Relaxed structures: GaP0.625Sb0.375/Al0.0625Ga0.9375P on In0.125Al0.875P(001)

Each layer is strained to the substrate's lattice, and an alloy is one quasirandom cell.

Bulk GaP0.625Sb0.375, strained in its (001) plane (16 Ga, 10 P and 6 Sb atoms), relaxed in r2SCAN+rVV10:
32
Lattice="7.8008 0 0 0 7.8008 0 0 0 11.6503" pbc="T T T"
Ga 0 3.751 0.815
Ga 0 0.118 0.864
Ga 3.9 0.008 1.031
Ga 3.9 3.895 0.975
P 1.9 0.038 2.257
P 5.901 0.038 2.257
P 1.902 3.855 2.263
P 5.899 3.855 2.263
Ga 1.811 5.869 3.538
Ga 5.989 5.869 3.538
Ga 1.936 1.92 3.673
Ga 5.865 1.92 3.673
P 0 1.917 5.028
P 3.9 1.861 5.01
P 0 5.916 5.015
Sb 3.9 5.878 5.049
Ga 0 3.923 6.237
Ga 3.9 3.702 6.388
Ga 0 0.025 6.486
Ga 3.9 0.14 6.635
P 1.904 0.076 7.938
P 5.896 0.076 7.938
Sb 1.9 3.86 7.939
Sb 5.9 3.86 7.939
Ga 1.959 6.006 9.33
Ga 5.843 6.006 9.329
Ga 1.793 1.828 9.513
Ga 6.007 1.828 9.513
P 0 1.893 11.011
Sb 3.9 1.913 10.995
Sb 0 5.872 10.968
Sb 3.901 5.894 10.997

Bulk Al0.0625Ga0.9375P, strained in its (001) plane (Al0.0625Ga0.9375P), relaxed in r2SCAN+rVV10:
{"group": "P-4m2", "cell": {"a": 7.801, "c": 10.731}, "sites": [["Al", "1a", 0, 0, 0], ["Ga", "1b", 0.5, 0.5, 0], ["Ga", "1c", 0.5, 0.5, 0.5], ["Ga", "1d", 0, 0, 0.5], ["Ga", "2g", 0, 0.5, 0.5001], ["Ga", "2g", 0, 0.5, 0.9999], ["Ga", "8l", 0.25, 0.2502, 0.7499], ["P", "4j", 0, 0.25, 0.375], ["P", "4j", 0, 0.2501, 0.875], ["P", "4k", 0.25, 0.5, 0.125], ["P", "4k", 0.2502, 0.5, 0.6248]]}

A superlattice of the two layers (2 Al, 46 Ga, 41 P and 7 Sb atoms), relaxed in r2SCAN:
96
Lattice="7.8008 0 0 0 7.8008 0 0 0 33.5794" pbc="T T T"
Ga 0 0.025 0.787
Ga 0 3.87 0.837
Ga 3.9 7.8 0.831
Ga 3.9 3.902 0.88
P 1.929 0.018 2.154
P 5.872 0.018 2.154
P 1.93 3.88 2.227
P 5.871 3.88 2.227
Ga 1.847 5.885 3.502
Ga 5.954 5.885 3.502
Ga 1.941 1.91 3.59
Ga 5.86 1.91 3.59
P 0 5.925 4.95
P 0 1.91 4.958
P 3.9 1.852 4.956
Sb 3.9 5.885 5.051
Ga 0 3.923 6.183
Ga 0 0.026 6.444
Ga 3.9 3.686 6.357
Ga 3.9 0.152 6.618
P 1.9 0.08 7.916
P 5.901 0.08 7.916
Sb 1.895 3.859 7.912
Sb 5.906 3.859 7.912
Ga 1.959 6.01 9.317
Ga 5.842 6.01 9.317
Ga 1.79 1.827 9.503
Ga 6.01 1.827 9.503
P 0 1.879 11.009
Sb 3.9 1.901 10.997
Sb 0 5.884 10.97
Sb 3.901 5.908 11
Ga 0 3.744 12.449
Ga 0 0.121 12.552
Ga 3.9 3.894 12.617
Ga 3.9 0.01 12.724
P 1.896 3.849 13.898
P 5.905 3.849 13.898
P 1.895 0.044 13.973
P 5.906 0.044 13.973
Ga 1.787 5.829 15.211
Ga 6.014 5.829 15.211
Ga 1.94 1.965 15.375
Ga 5.861 1.965 15.375
P 0 1.958 16.746
P 3.9 1.96 16.739
P 0 5.838 16.733
Sb 3.9 5.837 16.671
Al 0 0.003 18.095
Ga 0 3.891 18.114
Ga 3.9 0.111 18.191
Ga 3.9 3.786 18.213
P 1.928 0.02 19.501
P 5.873 0.02 19.501
P 1.928 3.877 19.516
P 5.872 3.877 19.516
Ga 1.952 5.852 20.847
Ga 5.849 5.852 20.846
Ga 1.923 1.945 20.889
Ga 5.878 1.945 20.889
P 3.9 1.947 22.212
P 3.9 5.85 22.205
P 0 5.851 22.208
P 0 1.946 22.261
Ga 0 3.911 23.584
Ga 3.9 3.9 23.566
Ga 0 7.787 23.587
Ga 3.9 7.798 23.569
P 1.955 3.903 24.929
P 5.846 3.903 24.929
P 1.954 7.795 24.931
P 5.847 7.795 24.931
Ga 1.952 1.949 26.281
Ga 5.849 1.949 26.281
Ga 1.954 5.848 26.287
Ga 5.847 5.848 26.287
P 0 1.946 27.64
P 3.9 1.946 27.64
P 0 5.851 27.642
P 3.9 5.851 27.64
Ga 0 3.898 28.992
Ga 3.9 3.902 28.987
Al 0 7.8 29.002
Ga 3.9 7.796 29
P 1.955 3.901 30.342
P 5.846 3.901 30.342
P 1.954 7.796 30.357
P 5.847 7.796 30.357
Ga 1.966 1.957 31.698
Ga 5.835 1.957 31.698
Ga 1.953 5.84 31.713
Ga 5.848 5.84 31.713
P 0 1.961 33.021
P 3.9 1.963 33.075
P 0 5.836 33.067
P 3.9 5.837 33.077
